Relaxed structures: R-3 MgPSe3(0001) on P63/mmc InGaO3(0001)

1 cell of MgPSe3(0001) on 4 of InGaO3(0001), with [2-1-10] along [11-20]; the film is strained by +3.9% and +3.9% in the plane and −2.2% along its normal. The learned potential PET-MAD placed the film on the substrate, for up to three pairs of terminations. DFT then relaxed up to 6 Å on each side of the interface, with the rest of the substrate held and the rest of the film rigid, and the same atoms of each slab alone.

The interface (12 Ga, 12 In, 6 Mg, 36 O, 6 P and 18 Se atoms), relaxed in r2SCAN+rVV10:
90
Lattice="-6.643 0 0 3.3215 -5.753 0 0 0 51.84" pbc="T T F"
O -2.057 -3.109 6.818
O -3.718 -0.233 6.818
Ga -1.288 -4.582 7.519
Ga -2.949 -1.706 7.519
O -1.617 -4.769 9.3
O -3.278 -1.892 9.3
O 1.619 -4.818 9.383
O -0.042 -1.941 9.383
In 1.618 -2.9 10.338
In -0.043 -0.024 10.338
In 0.03 -5.734 10.495
In -1.631 -2.858 10.495
O -3.312 -3.828 11.425
O -4.972 -0.952 11.425
O -0.011 -3.84 11.502
O -1.672 -0.963 11.502
Ga -3.322 -3.835 13.419
Ga 0 -3.835 13.419
O -1.661 -2.877 13.419
O 1.661 -2.877 13.419
Ga -4.982 -0.959 13.419
Ga -1.661 -0.959 13.419
O -3.322 0 13.419
O 0 0 13.419
O -3.322 -3.835 15.374
O 0 -3.835 15.374
O -4.982 -0.959 15.374
O -1.661 -0.959 15.374
In -1.661 -2.877 16.426
In 1.661 -2.877 16.426
In -3.322 0 16.426
In 0 0 16.426
O -1.661 -4.794 17.478
O 1.661 -4.794 17.478
O -3.322 -1.918 17.478
O 0 -1.918 17.478
Ga -1.661 -4.794 19.433
Ga 1.661 -4.794 19.433
O -1.661 -2.877 19.433
O 1.661 -2.877 19.433
Ga -3.322 -1.918 19.433
Ga 0 -1.918 19.433
O -3.322 0 19.433
O 0 0 19.433
O 1.666 -4.791 21.347
O 0.005 -1.915 21.348
O -1.665 -4.794 21.428
O -3.324 -1.921 21.428
In 1.635 -2.891 22.34
In -0.027 -0.014 22.34
In 0.042 -5.729 22.528
In -1.62 -2.853 22.534
O 0.056 -3.804 23.482
O -5.032 -0.985 23.541
O -1.607 -0.927 23.481
O -3.377 -3.866 23.558
Ga -3.866 -4.141 25.295
Ga -5.513 -1.261 25.273
O -3.112 -5.635 25.968
O -4.771 -2.738 25.971
Se -0.808 -2.15 28.521
Se -4.242 -0.28 28.538
Se -4.153 -4.186 28.573
P -6.389 -0.294 29.093
Mg 0.248 -4.124 30.237
Mg -3.063 -2.208 30.209
P -6.384 -0.304 31.3
Se -2.012 -4.197 31.887
Se -5.303 -2.142 31.891
Se -1.877 -0.319 31.886
Se -4.247 -4.106 35.146
Se -0.842 -2.296 35.15
Se -4.113 -0.253 35.147
P 0.256 -4.137 35.716
Mg -3.066 -2.218 36.847
Mg -6.389 -0.299 36.791
P 0.253 -4.136 37.924
Se -1.889 -4.168 38.491
Se 1.298 -2.266 38.491
Se -1.971 -0.222 38.492
Se -4.129 -4.073 41.717
Se -0.934 -2.202 41.718
Se -4.155 -0.369 41.719
P -3.072 -2.214 42.288
Mg 0.249 -4.134 43.381
Mg -6.396 -0.298 43.394
P -3.072 -2.218 44.494
Se -1.997 -4.067 45.059
Se -5.211 -2.223 45.06
Se -2.008 -0.362 45.062

The strained slab of R-3 MgPSe3(0001) alone (6 Mg, 6 P and 18 Se atoms), relaxed in r2SCAN+rVV10:
30
Lattice="-6.643 0 0 3.3215 -5.753 0 0 0 30.24" pbc="T T F"
Se -4.148 -4.192 6.879
Se -0.817 -2.148 6.879
Se -4.256 -0.284 6.879
P -6.397 -0.291 7.444
Mg -3.072 -2.205 8.545
Mg 0.249 -4.124 8.559
P -6.394 -0.289 9.651
Se -2.013 -4.182 10.221
Se -5.313 -2.132 10.221
Se -1.889 -0.302 10.221
Se -4.252 -4.099 13.446
Se -0.848 -2.29 13.449
Se -4.118 -0.246 13.447
P 0.25 -4.131 14.016
Mg -3.072 -2.211 15.147
Mg -6.394 -0.293 15.091
P 0.247 -4.129 16.224
Se -1.895 -4.161 16.791
Se 1.293 -2.259 16.791
Se -1.977 -0.216 16.791
Se -4.135 -4.067 20.017
Se -0.94 -2.196 20.018
Se -4.16 -0.363 20.019
P -3.077 -2.207 20.588
Mg 0.243 -4.128 21.68
Mg -6.401 -0.291 21.694
P -3.077 -2.212 22.793
Se -2.003 -4.06 23.358
Se -5.217 -2.217 23.36
Se -2.013 -0.355 23.361
